Relaxed point defects in Hf2GeS4Se (P21/m)

Each is one defect in a periodic cell, named by the atoms that it adds and removes. Nearby atoms may have rearranged, and its site needn't be the most stable one. Unless it was free, the lattice is the bulk crystal's, which may come from another functional.

S in place of one Hf atom (Ge12Hf23S49Se12, charge -2), loosely relaxed in r2SCAN+rVV10:
96
Lattice="-11.8428 0 -0.1434 -5.9214 10.989 -0.0717 1.9351 0 -16.9303" pbc="T T T"
S -8.437 0.923 -16.58
S -8.446 4.627 -16.59
S -14.384 8.276 -16.595
S -8.45 8.273 -16.556
S -2.53 0.944 -16.465
S -2.541 4.62 -16.441
Hf -9.87 6.403 -15.496
Hf -9.868 10.091 -15.491
Hf -4.059 10.178 -15.475
Hf -9.84 2.735 -15.421
Hf -3.959 2.786 -15.412
Hf -3.964 6.484 -15.368
S -11.337 4.603 -14.535
S -11.325 8.262 -14.511
S -5.398 0.938 -14.415
S 0.542 0.922 -14.423
S -5.4 4.615 -14.414
S -5.415 8.324 -14.367
S -14.165 9.924 -13.618
S -8.399 2.95 -13.507
S -8.507 6.465 -13.413
S -8.5 10.091 -13.391
S -2.573 2.765 -13.328
S -2.625 6.49 -13.271
Hf -9.942 4.454 -12.395
Hf -9.955 8.209 -12.371
S -9.414 0.167 -12.34
Hf -4.01 0.936 -12.297
Hf -4.006 4.647 -12.299
Hf -4.118 8.51 -12.183
S -11.443 2.822 -11.372
S -11.425 6.43 -11.401
S -5.449 6.409 -11.265
S -11.359 10.099 -11.321
S -5.443 2.76 -11.246
S -5.79 9.722 -10.808
Se -8.52 0.71 -10.313
Se -8.482 4.574 -10.176
Se -14.394 8.249 -10.188
Se -2.486 0.92 -10.118
Se -2.492 4.583 -10.121
Se -8.492 8.171 -10.147
Ge -10.084 2.713 -9.566
Ge -10.117 6.385 -9.439
Ge -9.972 10.075 -9.383
Ge -4.043 2.743 -9.322
Ge -4.097 6.373 -9.328
Ge -16.057 9.961 -9.319
Ge -11.789 4.553 -7.869
Ge -11.805 8.242 -7.874
Ge -5.835 0.921 -7.761
Ge -5.92 4.583 -7.763
Ge 0.044 0.896 -7.714
Ge -5.891 8.207 -7.746
Se -13.319 6.401 -7.041
Se -13.323 10.091 -7.019
Se -7.422 2.717 -6.946
Se -1.508 2.747 -6.863
Se -7.461 6.376 -6.887
Se -7.417 10.051 -6.931
S -10.389 0.919 -5.914
S -10.38 4.571 -5.929
S -10.384 8.249 -5.94
S -4.439 0.926 -5.831
S -4.481 4.579 -5.842
S -4.461 8.212 -5.804
Hf -11.806 2.754 -4.855
Hf -5.875 2.753 -4.76
Hf -11.78 6.409 -4.845
Hf -11.782 10.077 -4.846
Hf -5.858 10.068 -4.768
Hf -5.894 6.41 -4.748
S -13.225 4.598 -3.838
S -13.217 8.252 -3.827
S -7.298 0.915 -3.732
S -1.383 0.914 -3.68
S -7.308 4.565 -3.71
S -7.3 8.246 -3.72
S -10.378 2.768 -2.768
S -10.381 6.433 -2.767
S -16.292 10.087 -2.826
S -10.378 10.09 -2.753
S -4.465 2.763 -2.664
S -4.457 6.409 -2.661
Hf -11.807 0.962 -1.716
Hf -11.825 4.582 -1.687
Hf -11.81 8.25 -1.701
Hf -5.887 0.928 -1.616
Hf -5.894 4.605 -1.596
Hf -5.86 8.257 -1.614
S -13.232 2.77 -0.708
S -13.245 6.435 -0.702
S -13.238 10.087 -0.683
S -7.329 10.087 -0.66
S -7.32 2.759 -0.601
S -7.313 6.442 -0.591

S in place of one Hf atom (Ge12Hf23S49Se12, charge -4), loosely relaxed in r2SCAN+rVV10:
96
Lattice="-11.8428 0 -0.1434 -5.9214 10.989 -0.0717 1.9351 0 -16.9303" pbc="T T T"
S -8.444 0.689 -16.643
S -8.446 4.8 -16.643
S -8.486 8.292 -16.57
S -2.545 0.935 -16.497
S -2.546 4.56 -16.499
S -2.568 8.191 -16.498
Hf -3.962 2.748 -15.457
Hf -9.978 6.333 -15.532
Hf -3.97 6.436 -15.455
Hf -9.891 10.046 -15.526
Hf -4.063 10.151 -15.459
S -11.36 8.34 -14.49
S -5.406 0.94 -14.416
S -5.407 4.552 -14.418
S -11.546 4.938 -14.404
S -5.435 8.142 -14.414
S 0.292 0.55 -14.252
S -9.365 2.728 -14.307
S -14.415 10.052 -13.515
S -8.497 6.421 -13.44
S -8.513 10.06 -13.405
S -2.567 2.745 -13.345
S -2.593 6.413 -13.333
S -7.978 2.764 -12.775
Hf -9.905 1.013 -12.58
Hf -9.919 4.471 -12.582
Hf -9.978 8.189 -12.408
Hf -4.006 0.895 -12.338
Hf -4.012 4.587 -12.335
Hf -4.048 8.283 -12.332
S -11.341 2.737 -11.365
S -11.348 6.382 -11.344
S -11.355 10.086 -11.317
S -5.418 10.094 -11.266
S -5.367 2.741 -11.191
S -5.433 6.389 -11.244
Se -14.363 8.238 -10.263
Se -8.449 8.23 -10.193
Se -8.516 0.86 -10.137
Se -2.45 0.899 -10.149
Se -8.522 4.626 -10.138
Se -2.453 4.577 -10.148
Ge -10.015 2.744 -9.383
Ge -10.052 6.427 -9.366
Ge -15.964 10.045 -9.432
Ge -9.948 10.082 -9.383
Ge -3.942 2.736 -9.272
Ge -4.023 6.388 -9.311
Ge -11.792 4.592 -7.881
Ge -11.822 8.25 -7.899
Ge -5.934 0.925 -7.81
Ge -5.931 4.578 -7.808
Ge -5.898 8.237 -7.825
Ge 0.052 0.908 -7.734
Se -13.341 6.429 -7.055
Se -7.447 6.395 -6.95
Se -13.37 10.096 -7.024
Se -7.419 10.06 -6.985
Se -7.454 2.753 -6.95
Se -1.486 2.752 -6.906
S -10.416 8.262 -5.96
S -10.407 0.921 -5.925
S -4.491 0.927 -5.879
S -10.407 4.578 -5.929
S -4.491 4.574 -5.876
S -4.496 8.226 -5.884
Hf -11.809 10.073 -4.862
Hf -11.833 2.75 -4.802
Hf -5.887 2.751 -4.78
Hf -11.805 6.392 -4.819
Hf -5.889 6.42 -4.787
Hf -5.89 10.099 -4.748
S -13.246 4.599 -3.855
S -7.325 0.925 -3.755
S -7.327 4.572 -3.756
S -7.328 8.227 -3.77
S -13.245 8.262 -3.842
S -1.405 0.902 -3.709
S -16.332 10.045 -2.865
S -10.407 2.745 -2.757
S -10.406 6.44 -2.794
S -10.4 10.093 -2.784
S -4.483 2.751 -2.702
S -4.48 6.393 -2.711
Hf -11.819 8.22 -1.712
Hf -5.908 0.911 -1.641
Hf -11.856 0.978 -1.57
Hf -11.859 4.511 -1.575
Hf -5.913 4.589 -1.64
Hf -5.901 8.263 -1.639
S -13.309 6.456 -0.743
S -7.393 10.024 -0.67
S -13.255 10.087 -0.709
S -7.342 2.746 -0.625
S -1.433 2.746 -0.591
S -7.34 6.396 -0.635

Se in place of one Hf atom (Ge12Hf23S48Se13, charge -2), loosely relaxed in r2SCAN+rVV10:
96
Lattice="-11.8428 0 -0.1434 -5.9214 10.989 -0.0717 1.9351 0 -16.9303" pbc="T T T"
S -8.559 0.918 -16.55
S -8.552 4.553 -16.521
S -8.522 8.232 -16.506
S -2.617 0.917 -16.448
S -2.601 4.586 -16.437
S -2.632 8.266 -16.445
Hf -10.103 2.674 -15.508
Hf -9.971 6.377 -15.506
Hf -9.961 10.067 -15.497
Hf -4.042 2.752 -15.422
Hf -4.047 6.435 -15.432
Hf -4.181 10.148 -15.437
S 0.187 0.915 -14.831
S -11.441 4.598 -14.46
S -11.402 8.238 -14.482
S -5.483 0.914 -14.41
S -5.481 4.577 -14.405
S -5.518 8.219 -14.388
S -14.641 10.149 -13.485
S -8.714 2.671 -13.419
S -8.572 6.379 -13.397
S -8.56 10.064 -13.401
S -2.636 2.752 -13.331
S -2.649 6.439 -13.322
Hf -9.969 4.477 -12.395
Hf -10.005 8.204 -12.367
Hf -4.071 0.911 -12.308
Hf -4.075 4.606 -12.293
Hf -4.053 8.336 -12.32
Se -10.362 0.905 -12.147
S -11.381 6.384 -11.286
S -11.403 10.067 -11.323
S -5.478 2.75 -11.249
S -5.454 6.432 -11.21
S -11.34 2.736 -11.068
S -5.418 10.078 -10.991
Se -14.296 8.212 -10.286
Se -2.519 0.909 -10.151
Se -8.376 4.596 -10.218
Se -8.434 8.261 -10.223
Se -2.511 4.547 -10.148
Se -8.225 0.914 -9.905
Ge -9.931 6.407 -9.385
Ge -9.994 10.089 -9.374
Ge -4.072 2.716 -9.296
Ge -4.007 6.399 -9.309
Ge -15.689 10.04 -9.258
Ge -9.781 2.77 -9.191
Ge -6.328 0.925 -8.108
Ge -11.684 4.576 -7.854
Ge -5.841 4.565 -7.767
Ge -5.768 8.249 -7.783
Ge -11.755 8.262 -7.842
Ge 0.225 0.914 -7.686
Se -13.267 6.41 -7.039
Se -7.348 6.422 -6.964
Se -7.312 10.093 -6.997
Se -1.384 2.731 -6.925
Se -7.412 2.805 -6.858
Se -13.327 10.028 -6.942
S -4.416 0.918 -5.853
S -10.32 4.601 -5.894
S -4.388 4.583 -5.855
S -10.309 8.24 -5.923
S -10.285 0.918 -5.849
S -4.403 8.222 -5.822
Hf -11.743 2.763 -4.86
Hf -5.721 2.7 -4.776
Hf -11.754 6.436 -4.843
Hf -5.833 6.388 -4.768
Hf -11.644 10.129 -4.847
Hf -5.824 10.064 -4.789
S -13.192 4.595 -3.868
S -7.247 0.916 -3.759
S -7.255 4.549 -3.771
S -7.27 8.229 -3.794
S -13.174 8.275 -3.843
S -1.358 0.918 -3.743
S -16.293 10.073 -2.814
S -10.37 2.746 -2.74
S -10.37 6.432 -2.739
S -4.447 6.392 -2.667
S -10.35 10.079 -2.692
S -4.429 2.748 -2.619
Hf -11.853 0.914 -1.739
Hf -11.811 4.572 -1.711
Hf -11.828 8.243 -1.713
Hf -5.909 0.919 -1.634
Hf -5.908 4.582 -1.642
Hf -5.89 8.248 -1.635
S -7.385 10.035 -0.757
S -1.462 2.782 -0.685
S -13.276 6.412 -0.717
S -13.277 10.071 -0.704
S -7.356 2.752 -0.632
S -7.355 6.407 -0.64

Se in place of one Hf atom (Ge12Hf23S48Se13, charge -4), loosely relaxed in r2SCAN+rVV10:
96
Lattice="-11.8428 0 -0.1434 -5.9214 10.989 -0.0717 1.9351 0 -16.9303" pbc="T T T"
S -8.264 0.521 -16.589
Se -10.304 2.899 -16.557
S -8.222 4.989 -16.604
S -2.579 0.936 -16.461
S -2.564 4.54 -16.463
S -2.529 8.126 -16.453
S -8.471 8.347 -16.534
Hf -9.832 6.346 -15.484
Hf -9.926 10.049 -15.478
Hf -4.004 2.743 -15.415
Hf -3.986 6.418 -15.409
Hf -3.924 10.118 -15.412
S -5.438 0.934 -14.376
S -5.435 4.553 -14.381
S -5.417 8.169 -14.382
S -11.342 8.302 -14.442
S 0.436 0.669 -14.261
S -11.43 4.873 -14.343
S -14.401 10.023 -13.409
S -8.523 10.083 -13.373
S -2.592 2.746 -13.314
S -8.522 2.753 -13.349
S -2.601 6.395 -13.295
S -8.468 6.455 -13.339
Hf -9.959 0.991 -12.531
Hf -9.957 4.518 -12.507
Hf -9.974 8.202 -12.359
Hf -4.036 0.905 -12.297
Hf -4.04 4.583 -12.3
Hf -4.061 8.273 -12.287
S -11.372 2.746 -11.312
S -11.357 10.089 -11.263
S -5.444 2.744 -11.214
S -11.334 6.421 -11.232
S -5.442 6.385 -11.191
S -5.423 10.062 -11.184
Se -8.443 0.892 -10.179
Se -8.443 4.589 -10.161
Se -14.345 8.215 -10.231
Se -8.413 8.259 -10.155
Se -2.48 0.922 -10.113
Se -2.488 4.564 -10.114
Ge -9.957 2.736 -9.387
Ge -15.876 10.069 -9.41
Ge -4.028 2.74 -9.292
Ge -9.943 6.412 -9.318
Ge -4.028 6.391 -9.266
Ge -9.94 10.083 -9.34
Ge -11.756 8.243 -7.856
Ge -5.91 0.919 -7.784
Ge -11.724 4.587 -7.845
Ge -5.914 4.585 -7.785
Ge -5.835 8.257 -7.786
Ge 0.119 0.914 -7.702
Se -13.273 6.418 -7.022
Se -13.329 10.069 -7.006
Se -1.426 2.749 -6.881
Se -7.446 2.751 -6.942
Se -7.402 6.428 -6.928
Se -7.352 10.075 -6.944
S -10.33 0.924 -5.896
S -10.341 4.579 -5.889
S -4.481 4.561 -5.85
S -10.363 8.274 -5.906
S -4.481 0.933 -5.846
S -4.432 8.213 -5.842
Hf -11.774 2.741 -4.784
Hf -5.91 2.75 -4.772
Hf -11.739 6.39 -4.787
Hf -5.853 6.422 -4.755
Hf -11.784 10.068 -4.826
Hf -5.803 10.099 -4.714
S -13.188 4.606 -3.848
S -13.214 8.243 -3.811
S -7.328 0.909 -3.744
S -1.329 0.881 -3.708
S -7.322 4.592 -3.741
S -7.271 8.246 -3.733
S -16.284 10.071 -2.799
S -4.529 2.744 -2.695
S -10.379 2.755 -2.714
S -10.385 6.426 -2.72
S -4.459 6.386 -2.67
S -10.397 10.096 -2.739
Hf -11.821 8.212 -1.674
Hf -5.934 0.9 -1.609
Hf -5.923 4.59 -1.61
Hf -5.863 8.271 -1.598
Hf -11.795 1.002 -1.509
Hf -11.853 4.501 -1.539
S -1.887 2.626 -1.107
S -13.267 6.431 -0.652
S -13.259 10.069 -0.684
S -7.355 2.748 -0.603
S -7.315 6.42 -0.614
S -7.322 10.048 -0.594

Se in place of one Hf atom (Ge12Hf23S48Se13, charge -1, atomic moments summing to 0.7 μB), loosely relaxed in r2SCAN+rVV10:
96
Lattice="-11.8428 0 -0.1434 -5.9214 10.989 -0.0717 1.9351 0 -16.9303" pbc="T T T"
S -8.533 0.916 -16.549
S -2.591 0.914 -16.459
S -8.531 4.562 -16.526
S -2.585 4.583 -16.457
S -8.509 8.234 -16.525
S -2.605 8.261 -16.454
Hf -10.027 2.696 -15.498
Hf -9.947 6.389 -15.503
Hf -9.944 10.066 -15.506
Hf -4.022 2.752 -15.435
Hf -4.017 6.428 -15.433
Hf -4.101 10.119 -15.425
S 0.304 0.912 -14.584
S -11.394 4.587 -14.454
S -11.385 8.238 -14.483
S -5.464 0.915 -14.423
S -5.457 4.58 -14.409
S -5.467 8.227 -14.381
S -14.514 10.118 -13.48
S -8.593 2.7 -13.412
S -8.535 6.402 -13.401
S -8.545 10.068 -13.407
S -2.62 2.745 -13.337
S -2.606 6.416 -13.332
Hf -9.929 4.522 -12.386
Hf -9.988 8.222 -12.375
Se -10.07 0.913 -12.26
Hf -4.064 0.911 -12.317
Hf -4.052 4.591 -12.303
Hf -4.007 8.293 -12.31
S -5.475 2.752 -11.264
S -11.363 6.38 -11.301
S -11.403 10.067 -11.337
S -11.284 2.701 -11.188
S -5.431 6.437 -11.227
S -5.358 10.112 -11.112
Se -14.285 8.207 -10.273
Se -8.373 4.603 -10.202
Se -8.437 8.273 -10.21
Se -2.525 0.909 -10.147
Se -2.504 4.537 -10.137
Se -8.231 0.911 -9.96
Ge -9.937 6.412 -9.377
Ge -10.006 10.089 -9.386
Ge -4.078 2.723 -9.312
Ge -4.005 6.398 -9.305
Ge -15.723 10.055 -9.316
Ge -9.811 2.753 -9.248
Ge -6.223 0.925 -7.962
Ge -11.729 4.572 -7.856
Ge -5.89 4.577 -7.773
Ge -5.818 8.25 -7.781
Ge -11.798 8.253 -7.843
Ge 0.173 0.914 -7.69
Se -13.308 6.399 -7.035
Se -7.398 6.43 -6.956
Se -13.381 10.027 -6.96
Se -7.355 10.095 -6.987
Se -1.426 2.731 -6.918
Se -7.466 2.805 -6.876
S -10.325 0.916 -5.86
S -4.502 0.92 -5.906
S -10.36 4.593 -5.896
S -4.442 4.579 -5.851
S -10.359 8.247 -5.917
S -4.442 8.23 -5.824
Hf -11.778 2.755 -4.855
Hf -5.801 2.718 -4.77
Hf -11.79 6.429 -4.844
Hf -5.871 6.396 -4.771
Hf -11.722 10.112 -4.843
Hf -5.859 10.069 -4.782
S -13.225 4.583 -3.843
S -7.298 4.563 -3.756
S -7.304 8.239 -3.768
S -13.217 8.261 -3.831
S -7.291 0.916 -3.745
S -1.39 0.918 -3.716
S -16.317 10.074 -2.813
S -10.394 2.747 -2.741
S -10.397 6.421 -2.739
S -4.476 6.402 -2.668
S -10.381 10.078 -2.72
S -4.459 2.745 -2.647
Hf -11.856 0.915 -1.73
Hf -11.833 4.571 -1.711
Hf -11.845 8.242 -1.711
Hf -5.919 0.916 -1.634
Hf -5.923 4.58 -1.641
Hf -5.913 8.248 -1.634
S -13.28 6.408 -0.697
S -13.283 10.073 -0.696
S -7.377 10.058 -0.677
S -7.36 2.747 -0.624
S -1.456 2.761 -0.606
S -7.357 6.408 -0.623

Se in place of one Ge atom (Ge11Hf24S48Se13, charge +2), loosely relaxed in r2SCAN+rVV10:
96
Lattice="-11.8428 0 -0.1434 -5.9214 10.989 -0.0717 1.9351 0 -16.9303" pbc="T T T"
S -8.497 0.907 -16.512
S -2.572 0.914 -16.463
S -8.497 4.589 -16.514
S -2.571 4.578 -16.462
S -8.5 8.241 -16.529
S -2.578 8.243 -16.45
Hf -9.905 2.75 -15.519
Hf -9.949 6.448 -15.542
Hf -4.028 10.037 -15.473
Hf -9.942 10.09 -15.513
Hf -4.01 2.744 -15.449
Hf -4.02 6.389 -15.442
S -11.381 4.571 -14.458
S -11.387 8.25 -14.485
S -5.455 0.922 -14.41
S -5.458 4.569 -14.413
S -5.468 8.231 -14.42
S 0.451 0.923 -14.321
S -14.459 10.056 -13.46
S -8.553 2.739 -13.357
S -8.527 6.433 -13.392
S -8.548 10.075 -13.396
S -2.609 2.748 -13.323
S -2.632 6.41 -13.319
Hf -9.973 0.832 -12.472
Hf -9.948 4.665 -12.463
Hf -10.013 8.284 -12.372
Hf -4.058 0.93 -12.303
Hf -4.068 4.56 -12.304
Hf -4.101 8.199 -12.307
S -11.408 6.409 -11.324
S -11.404 10.093 -11.284
S -5.505 10.07 -11.259
S -5.484 2.744 -11.225
S -5.489 6.391 -11.215
S -11.31 2.747 -11.125
Se -14.39 8.253 -10.259
Se -8.439 0.823 -10.175
Se -8.409 4.654 -10.196
Se -8.451 8.237 -10.193
Se -2.495 0.921 -10.132
Se -2.504 4.576 -10.133
Se -9.874 2.723 -9.413
Ge -10.03 6.461 -9.379
Ge -15.993 9.998 -9.447
Ge -9.955 10.094 -9.361
Ge -4.038 2.743 -9.307
Ge -4.044 6.382 -9.29
Ge -5.868 0.914 -7.788
Ge -11.668 4.561 -7.795
Ge -5.871 4.592 -7.781
Ge -11.748 8.243 -7.85
Ge -5.832 8.24 -7.761
Ge 0.167 0.92 -7.649
Se -13.245 6.346 -7.087
Se -7.425 2.756 -6.985
Se -7.402 6.452 -6.961
Se -13.319 10.042 -7.048
Se -7.334 10.13 -7.002
Se -1.397 2.742 -6.91
S -10.302 0.922 -5.873
S -4.454 0.927 -5.859
S -10.302 4.571 -5.869
S -4.453 4.572 -5.856
S -10.34 8.252 -5.922
S -4.415 8.235 -5.844
Hf -11.776 10.083 -4.862
Hf -11.754 2.749 -4.803
Hf -5.879 2.75 -4.776
Hf -11.736 6.421 -4.828
Hf -5.851 6.404 -4.779
Hf -5.813 10.069 -4.75
S -7.31 0.909 -3.767
S -13.205 4.583 -3.836
S -7.31 4.587 -3.764
S -13.217 8.225 -3.85
S -7.292 8.26 -3.771
S -1.362 0.912 -3.689
S -16.298 10.071 -2.795
S -10.376 2.748 -2.711
S -4.477 2.748 -2.684
S -10.377 6.413 -2.727
S -4.469 6.413 -2.666
S -10.392 10.073 -2.747
Hf -11.832 0.913 -1.703
Hf -11.833 4.583 -1.707
Hf -5.918 8.222 -1.65
Hf -11.839 8.262 -1.729
Hf -5.917 0.919 -1.647
Hf -5.917 4.573 -1.644
S -13.28 6.409 -0.692
S -13.278 10.072 -0.703
S -7.354 2.746 -0.625
S -7.357 6.408 -0.629
S -7.361 10.075 -0.619
S -1.423 2.748 -0.534

Se in place of one Ge atom (Ge11Hf24S48Se13, charge +1, atomic moments summing to 0.7 μB), relaxed in r2SCAN+rVV10:
96
Lattice="-11.8428 0 -0.1434 -5.9214 10.989 -0.0717 1.9351 0 -16.9303" pbc="T T T"
S -14.407 8.25 -16.596
S -8.491 0.919 -16.521
S -2.587 0.92 -16.477
S -8.501 4.601 -16.527
S -2.575 4.578 -16.467
S -8.518 8.253 -16.543
Hf -9.904 2.785 -15.498
Hf -9.973 6.434 -15.524
Hf -9.95 10.086 -15.52
Hf -3.996 10.06 -15.473
Hf -4.015 2.747 -15.447
Hf -4.007 6.404 -15.442
S -11.39 8.26 -14.479
S -5.461 0.931 -14.414
S -11.322 4.576 -14.412
S -5.448 4.588 -14.415
S -5.439 8.254 -14.418
S 0.47 0.933 -14.304
S -8.486 6.514 -13.461
S -14.428 10.09 -13.457
S -8.497 2.721 -13.391
S -8.539 10.103 -13.418
S -2.603 2.755 -13.334
S -2.598 6.42 -13.337
Hf -9.955 0.879 -12.458
Hf -9.772 4.696 -12.372
Hf -9.976 8.293 -12.376
Hf -4.056 0.939 -12.315
Hf -4.042 4.585 -12.315
Hf -4.053 8.231 -12.32
S -11.32 6.401 -11.32
S -5.443 6.426 -11.251
S -11.4 10.1 -11.297
S -5.482 10.078 -11.278
S -5.469 2.763 -11.247
S -11.25 2.777 -11.128
Se -8.192 4.779 -10.338
Se -14.377 8.261 -10.249
Se -8.411 8.314 -10.217
Se -8.476 0.847 -10.101
Se -2.5 0.944 -10.138
Se -2.502 4.584 -10.133
Ge -9.841 6.387 -9.423
Ge -16.013 9.979 -9.446
Ge -9.955 10.101 -9.374
Se -9.972 2.58 -9.305
Ge -4.051 2.755 -9.312
Ge -4.048 6.389 -9.303
Ge -11.717 8.232 -7.868
Ge -5.878 0.908 -7.782
Ge -11.681 4.528 -7.813
Ge -5.913 4.583 -7.793
Ge 0.047 0.854 -7.671
Ge -5.905 8.23 -7.74
Se -13.236 6.341 -7.095
Se -7.44 2.743 -6.97
Se -13.313 10.028 -7.045
Se -1.449 2.725 -6.895
Se -7.437 6.411 -6.936
Se -7.445 10.039 -6.919
S -10.373 0.887 -5.91
S -4.463 0.92 -5.85
S -10.326 4.544 -5.864
S -4.474 4.57 -5.858
S -10.351 8.231 -5.901
S -4.457 8.227 -5.841
Hf -11.789 10.066 -4.863
Hf -11.787 2.727 -4.824
Hf -5.885 2.745 -4.777
Hf -11.761 6.4 -4.841
Hf -5.866 6.392 -4.769
Hf -5.871 10.056 -4.745
S -13.231 8.216 -3.853
S -7.325 0.903 -3.773
S -13.23 4.569 -3.833
S -7.324 4.575 -3.753
S -1.39 0.904 -3.664
S -7.318 8.23 -3.74
S -16.322 10.067 -2.797
S -10.398 2.743 -2.719
S -4.486 2.743 -2.68
S -10.4 6.407 -2.727
S -4.477 6.407 -2.662
S -10.408 10.07 -2.742
Hf -11.838 0.922 -1.691
Hf -5.933 0.913 -1.659
Hf -11.852 4.579 -1.712
Hf -11.858 8.25 -1.721
Hf -5.927 4.57 -1.644
Hf -5.921 8.227 -1.644
S -13.298 6.41 -0.698
S -13.295 10.077 -0.704
S -7.363 2.747 -0.621
S -7.357 6.406 -0.616
S -7.359 10.074 -0.601
S -1.43 2.747 -0.521

Hf in place of one S atom (Ge12Hf25S47Se12, charge +2), loosely relaxed in r2SCAN+rVV10:
96
Lattice="-11.8428 0 -0.1434 -5.9214 10.989 -0.0717 1.9351 0 -16.9303" pbc="T T T"
S -8.636 0.915 -16.536
S -8.629 4.566 -16.531
S -8.631 8.255 -16.513
S -2.73 0.899 -16.385
S -2.729 4.586 -16.389
S -2.713 8.226 -16.445
Hf -10.136 2.741 -15.616
Hf -10.051 6.389 -15.516
Hf -10.033 10.006 -15.473
Hf -4.047 2.742 -15.355
Hf -4.115 6.465 -15.407
Hf -4.133 10.083 -15.444
S -11.418 4.569 -14.39
S -11.43 8.241 -14.379
S 0.397 0.919 -14.265
S -5.509 8.228 -14.308
S -5.542 1.046 -14.062
S -5.532 4.464 -14.066
S -8.57 2.707 -13.586
S -14.454 10.087 -13.551
S -8.51 6.406 -13.48
S -8.452 9.993 -13.49
S -2.468 2.739 -13.37
S -2.523 6.489 -13.429
Hf -9.956 0.879 -12.387
Hf -9.876 4.594 -12.397
Hf -9.891 8.216 -12.359
Hf -3.729 0.825 -12.275
Hf -6.388 2.784 -12.294
Hf -3.701 4.666 -12.272
Hf -3.962 8.257 -12.296
S -11.228 10.048 -11.273
S -11.182 2.759 -11.219
S -11.206 6.368 -11.195
S -5.297 6.424 -11.204
S -5.294 10.077 -11.103
Se -8.039 0.97 -10.479
Se -7.959 4.469 -10.502
Se -14.157 8.153 -10.319
Ge -4.667 2.748 -10.245
Se -8.262 8.321 -10.226
Se -2.613 1.124 -9.987
Se -2.582 4.382 -9.991
Ge -9.52 2.747 -9.447
Ge -9.67 6.474 -9.35
Ge -15.534 10.028 -9.434
Ge -3.935 6.401 -9.277
Ge -9.871 10.09 -9.338
Ge -5.72 0.951 -7.774
Ge -11.669 4.542 -7.807
Ge -5.737 4.54 -7.777
Ge -11.543 8.193 -7.789
Ge 0.197 0.962 -7.666
Ge -5.65 8.27 -7.726
Se -13.202 6.421 -7.07
Se -13.146 10.016 -7.124
Se -7.335 2.735 -6.969
Se -7.252 6.449 -7.033
Se -7.276 10.085 -7.01
Se -1.407 2.744 -6.873
S -10.298 0.917 -5.823
S -4.402 0.931 -5.756
S -10.307 4.58 -5.827
S -4.404 4.557 -5.764
S -10.278 8.241 -5.791
S -4.368 8.237 -5.726
Hf -11.758 2.747 -4.832
Hf -11.773 6.406 -4.822
Hf -11.76 10.091 -4.813
Hf -5.852 10.078 -4.759
Hf -5.865 2.749 -4.728
Hf -5.842 6.39 -4.749
S -13.266 4.583 -3.867
S -13.27 8.246 -3.868
S -7.358 0.903 -3.772
S -7.36 4.582 -3.77
S -7.346 8.234 -3.802
S -1.426 0.909 -3.728
S -10.465 2.745 -2.66
S -10.471 6.429 -2.657
S -16.398 10.048 -2.732
S -4.582 2.747 -2.558
S -4.576 6.39 -2.568
S -10.496 10.088 -2.638
Hf -11.945 0.896 -1.746
Hf -11.94 4.591 -1.742
Hf -11.989 8.244 -1.72
Hf -6.075 0.925 -1.6
Hf -6.075 4.569 -1.602
Hf -6.071 8.226 -1.648
S -13.401 6.4 -0.667
S -1.587 2.746 -0.589
S -13.406 10.069 -0.614
S -7.482 10.074 -0.601
S -7.471 2.744 -0.494
S -7.493 6.406 -0.546

Hf in place of one S atom (Ge12Hf25S47Se12, charge +4), relaxed in r2SCAN+rVV10:
96
Lattice="-11.8428 0 -0.1434 -5.9214 10.989 -0.0717 1.9351 0 -16.9303" pbc="T T T"
S -8.658 0.922 -16.534
S -8.654 4.566 -16.536
S -8.624 8.239 -16.52
S -2.757 0.909 -16.373
S -2.761 4.585 -16.375
S -2.719 8.231 -16.445
Hf -10.176 2.747 -15.683
Hf -10.074 6.393 -15.535
Hf -4.131 6.496 -15.46
Hf -10.026 9.97 -15.537
Hf -4.16 10.082 -15.465
Hf -4.107 2.748 -15.362
S -11.441 4.564 -14.387
S -11.426 8.254 -14.374
S 0.387 0.932 -14.261
S -5.517 8.226 -14.301
S -5.542 1.053 -13.97
S -5.55 4.436 -13.99
S -8.594 2.746 -13.634
S -14.476 10.076 -13.556
S -8.534 6.409 -13.482
S -8.415 9.98 -13.499
S -2.491 2.748 -13.372
S -2.508 6.496 -13.425
Hf -9.979 0.881 -12.417
Hf -9.944 4.619 -12.412
Hf -9.896 8.194 -12.354
Hf -3.655 0.774 -12.33
Hf -3.675 4.711 -12.334
Hf -3.983 8.284 -12.288
Hf -6.67 2.708 -12.159
S -11.174 10.101 -11.274
S -11.135 2.757 -11.187
S -11.221 6.388 -11.174
S -5.274 6.382 -11.21
S -5.311 10.094 -11.096
Se -7.93 0.962 -10.597
Se -7.872 4.493 -10.581
Se -14.207 8.174 -10.284
Se -8.27 8.302 -10.211
Se -2.547 1.104 -10.013
Se -2.566 4.393 -10.011
Ge -4.486 2.743 -9.932
Ge -9.378 2.745 -9.485
Ge -3.938 6.378 -9.253
Ge -15.702 9.888 -9.319
Ge -9.826 10.109 -9.317
Ge -9.76 6.583 -9.25
Ge -5.673 0.938 -7.755
Ge -11.647 4.501 -7.805
Ge -5.708 4.548 -7.764
Ge -11.51 8.198 -7.765
Ge 0.192 0.996 -7.662
Ge -5.619 8.28 -7.694
Se -13.161 6.413 -7.116
Se -7.232 6.478 -7.06
Se -13.123 9.998 -7.139
Se -7.3 2.731 -6.997
Se -7.249 10.08 -7.035
Se -1.431 2.75 -6.863
S -10.288 0.923 -5.826
S -10.286 4.568 -5.827
S -4.393 4.563 -5.765
S -10.255 8.241 -5.785
S -4.379 0.928 -5.749
S -4.342 8.24 -5.724
Hf -11.758 2.747 -4.836
Hf -11.756 6.392 -4.843
Hf -11.752 10.092 -4.809
Hf -5.834 10.091 -4.767
Hf -5.855 2.746 -4.73
Hf -5.834 6.391 -4.739
S -13.268 4.59 -3.887
S -13.265 8.239 -3.884
S -7.354 0.903 -3.784
S -7.356 4.583 -3.787
S -7.346 8.238 -3.816
S -1.426 0.902 -3.741
S -10.476 2.745 -2.659
S -10.475 6.433 -2.658
S -16.398 10.045 -2.728
S -4.581 6.392 -2.565
S -10.496 10.085 -2.634
S -4.59 2.743 -2.548
Hf -11.955 0.894 -1.764
Hf -11.955 4.596 -1.765
Hf -12.002 8.239 -1.75
Hf -6.087 8.237 -1.676
Hf -6.081 0.917 -1.609
Hf -6.085 4.564 -1.612
S -13.417 6.405 -0.677
S -1.621 2.746 -0.623
S -13.426 10.067 -0.611
S -7.5 10.072 -0.61
S -7.494 2.74 -0.5
S -7.512 6.404 -0.545
